Relaxed structures: P63/mmc Ti2InN(0001) on F-43m AlP(110)

10 cells of Ti2InN(0001) on 4 of AlP(110), with [1-100] along [001]; the film is strained by +2.9% and +0.8% in the plane and −1.1% along its normal. The learned potential PET-MAD placed the film on the substrate, for up to three pairs of terminations. DFT then relaxed up to 6 Å on each side of the interface, with the rest of the substrate held and the rest of the film rigid, and the same atoms of each slab alone.

The interface (40 Al, 20 In, 20 N, 40 P and 40 Ti atoms), relaxed in r2SCAN+rVV10:
160
Lattice="0 5.4636 0 -15.4534 0 0 0 0 44.8" pbc="T T F"
P -11.595 1.223 6.851
P -7.732 1.223 6.851
P -3.868 1.223 6.851
P -0.005 1.223 6.851
Al -13.526 2.326 7.459
Al -9.663 2.326 7.459
Al -5.799 2.326 7.459
Al -1.936 2.326 7.459
Al -11.591 0.003 8.874
Al -7.728 0.003 8.874
Al -3.864 0.003 8.874
Al -0.001 0.003 8.874
P -13.524 4.099 8.968
P -9.66 4.099 8.968
P -5.797 4.099 8.968
P -1.934 4.099 8.968
P -11.59 1.342 10.867
P -7.727 1.342 10.867
P -3.863 1.342 10.867
P 0 1.342 10.867
Al -13.52 2.717 10.906
Al -9.657 2.717 10.906
Al -5.794 2.717 10.906
Al -1.93 2.717 10.906
Al -11.59 0 12.813
Al -7.727 0 12.813
Al -3.863 0 12.813
Al 0 0 12.813
P -13.522 4.098 12.813
P -9.658 4.098 12.813
P -5.795 4.098 12.813
P -1.932 4.098 12.813
P -11.59 1.366 14.745
P -7.727 1.366 14.745
P -3.863 1.366 14.745
P 0 1.366 14.745
Al -13.522 2.732 14.745
Al -9.658 2.732 14.745
Al -5.795 2.732 14.745
Al -1.932 2.732 14.745
Al -11.59 0 16.677
Al -7.727 0 16.677
Al -3.863 0 16.677
Al 0 0 16.677
P -13.522 4.098 16.677
P -9.658 4.098 16.677
P -5.795 4.098 16.677
P -1.932 4.098 16.677
P -11.59 1.366 18.608
P -7.727 1.366 18.608
P -3.863 1.366 18.608
P 0 1.366 18.608
Al -13.522 2.732 18.608
Al -9.658 2.732 18.608
Al -5.795 2.732 18.608
Al -1.932 2.732 18.608
Al -11.584 0.015 20.523
P -13.509 4.146 20.537
P -9.671 4.08 20.547
Al -7.727 5.394 20.469
Al -3.858 5.437 20.519
Al -0.009 0.021 20.563
P -5.79 4.062 20.553
P -1.934 4.078 20.609
P -7.751 1.246 22.385
P -11.606 1.391 22.436
P -15.434 1.55 22.385
Al -5.844 2.631 22.442
Al -9.631 2.666 22.44
P -3.897 1.304 22.458
Al -13.494 2.899 22.539
Al -2.013 2.779 22.641
Al -7.793 0.01 24.379
Al -4.261 0.051 24.424
Al -11.275 0.21 24.438
Al -14.785 0.85 24.48
P -6.024 3.688 24.547
P -9.599 3.7 24.56
P -2.262 3.903 24.738
P -13.642 4.071 24.652
Ti -7.765 2.528 26.38
Ti -4.614 2.482 26.446
Ti -10.873 2.46 26.496
Ti -0.068 4.976 26.509
Ti -9.379 5.235 26.538
Ti -6.17 5.246 26.532
Ti -13.999 2.411 26.597
Ti -1.528 2.379 26.588
Ti -12.523 5.218 26.645
Ti -3.049 5.198 26.703
N -6.216 1.604 27.537
N -9.323 1.601 27.555
N -3.115 1.564 27.648
N -10.904 4.282 27.622
N -7.764 4.307 27.573
N -4.645 4.277 27.629
N -0.028 1.479 27.706
N -12.427 1.558 27.663
N -13.982 4.236 27.738
N -1.569 4.184 27.745
Ti -7.772 0.68 28.631
Ti -9.304 3.387 28.648
Ti -6.226 3.376 28.633
Ti -1.577 0.608 28.742
Ti -10.85 0.654 28.686
Ti -4.704 0.67 28.685
Ti -12.386 3.344 28.719
Ti -3.156 3.322 28.729
Ti -13.964 0.612 28.751
Ti -0.039 3.343 28.776
In -13.948 2.442 31.074
In -10.857 2.442 31.074
In -7.767 2.442 31.074
In -4.676 2.442 31.074
In -1.585 2.442 31.074
In -12.403 5.174 31.074
In -9.312 5.174 31.074
In -6.221 5.174 31.074
In -3.131 5.174 31.074
In -0.04 5.174 31.074
Ti -13.951 0.618 33.416
Ti -10.86 0.618 33.416
Ti -7.77 0.618 33.416
Ti -4.679 0.618 33.416
Ti -1.588 0.618 33.416
Ti -12.406 3.35 33.416
Ti -9.315 3.35 33.416
Ti -6.224 3.35 33.416
Ti -3.134 3.35 33.416
Ti -0.043 3.35 33.416
N -12.408 1.532 34.487
N -9.317 1.532 34.487
N -6.226 1.532 34.487
N -3.136 1.532 34.487
N -0.045 1.532 34.487
N -13.953 4.263 34.487
N -10.862 4.263 34.487
N -7.772 4.263 34.487
N -4.681 4.263 34.487
N -1.59 4.263 34.487
Ti -13.952 2.443 35.566
Ti -10.861 2.443 35.566
Ti -7.771 2.443 35.566
Ti -4.68 2.443 35.566
Ti -1.589 2.443 35.566
Ti -12.407 5.175 35.566
Ti -9.316 5.175 35.566
Ti -6.225 5.175 35.566
Ti -3.135 5.175 35.566
Ti -0.044 5.175 35.566
In -13.955 0.612 38.003
In -10.864 0.612 38.003
In -7.774 0.612 38.003
In -4.683 0.612 38.003
In -1.592 0.612 38.003
In -12.41 3.344 38.003
In -9.319 3.344 38.003
In -6.228 3.344 38.003
In -3.138 3.344 38.003
In -0.047 3.344 38.003

The strained slab of P63/mmc Ti2InN(0001) alone (20 In, 20 N and 40 Ti atoms), relaxed in r2SCAN+rVV10:
80
Lattice="0 5.4636 0 -15.4534 0 0 0 0 25.6" pbc="T T F"
Ti -13.959 2.459 7.045
Ti -10.868 2.459 7.045
Ti -7.777 2.459 7.045
Ti -4.686 2.459 7.045
Ti -1.596 2.459 7.045
Ti -12.413 5.191 7.045
Ti -9.323 5.191 7.045
Ti -6.232 5.191 7.045
Ti -3.141 5.191 7.045
Ti -0.051 5.191 7.045
N -12.413 1.55 8.114
N -9.323 1.55 8.114
N -6.232 1.55 8.114
N -3.141 1.55 8.114
N -0.051 1.55 8.114
N -13.959 4.282 8.114
N -10.868 4.282 8.114
N -7.777 4.282 8.114
N -4.686 4.282 8.114
N -1.596 4.282 8.114
Ti -13.959 0.638 9.199
Ti -10.868 0.638 9.199
Ti -7.777 0.638 9.199
Ti -4.686 0.638 9.199
Ti -1.596 0.638 9.199
Ti -12.413 3.37 9.199
Ti -9.323 3.37 9.199
Ti -6.232 3.37 9.199
Ti -3.141 3.37 9.199
Ti -0.05 3.37 9.199
In -13.957 2.457 11.572
In -10.867 2.457 11.572
In -7.776 2.457 11.572
In -4.685 2.457 11.572
In -1.595 2.457 11.572
In -12.412 5.189 11.572
In -9.321 5.189 11.572
In -6.231 5.189 11.572
In -3.14 5.189 11.572
In -0.049 5.189 11.572
Ti -13.96 0.633 13.913
Ti -10.87 0.633 13.913
Ti -7.779 0.633 13.913
Ti -4.688 0.633 13.913
Ti -1.598 0.633 13.913
Ti -12.415 3.365 13.913
Ti -9.324 3.365 13.913
Ti -6.234 3.365 13.913
Ti -3.143 3.365 13.913
Ti -0.052 3.365 13.913
N -12.417 1.547 14.984
N -9.326 1.547 14.984
N -6.236 1.547 14.984
N -3.145 1.547 14.984
N -0.054 1.547 14.984
N -13.962 4.279 14.984
N -10.872 4.279 14.984
N -7.781 4.279 14.984
N -4.69 4.279 14.984
N -1.6 4.279 14.984
Ti -13.961 2.458 16.063
Ti -10.871 2.458 16.063
Ti -7.78 2.458 16.063
Ti -4.689 2.458 16.063
Ti -1.599 2.458 16.063
Ti -12.416 5.19 16.063
Ti -9.325 5.19 16.063
Ti -6.235 5.19 16.063
Ti -3.144 5.19 16.063
Ti -0.053 5.19 16.063
In -13.964 0.627 18.5
In -10.874 0.627 18.5
In -7.783 0.627 18.5
In -4.692 0.627 18.5
In -1.602 0.627 18.5
In -12.419 3.359 18.5
In -9.328 3.359 18.5
In -6.238 3.359 18.5
In -3.147 3.359 18.5
In -0.056 3.359 18.5
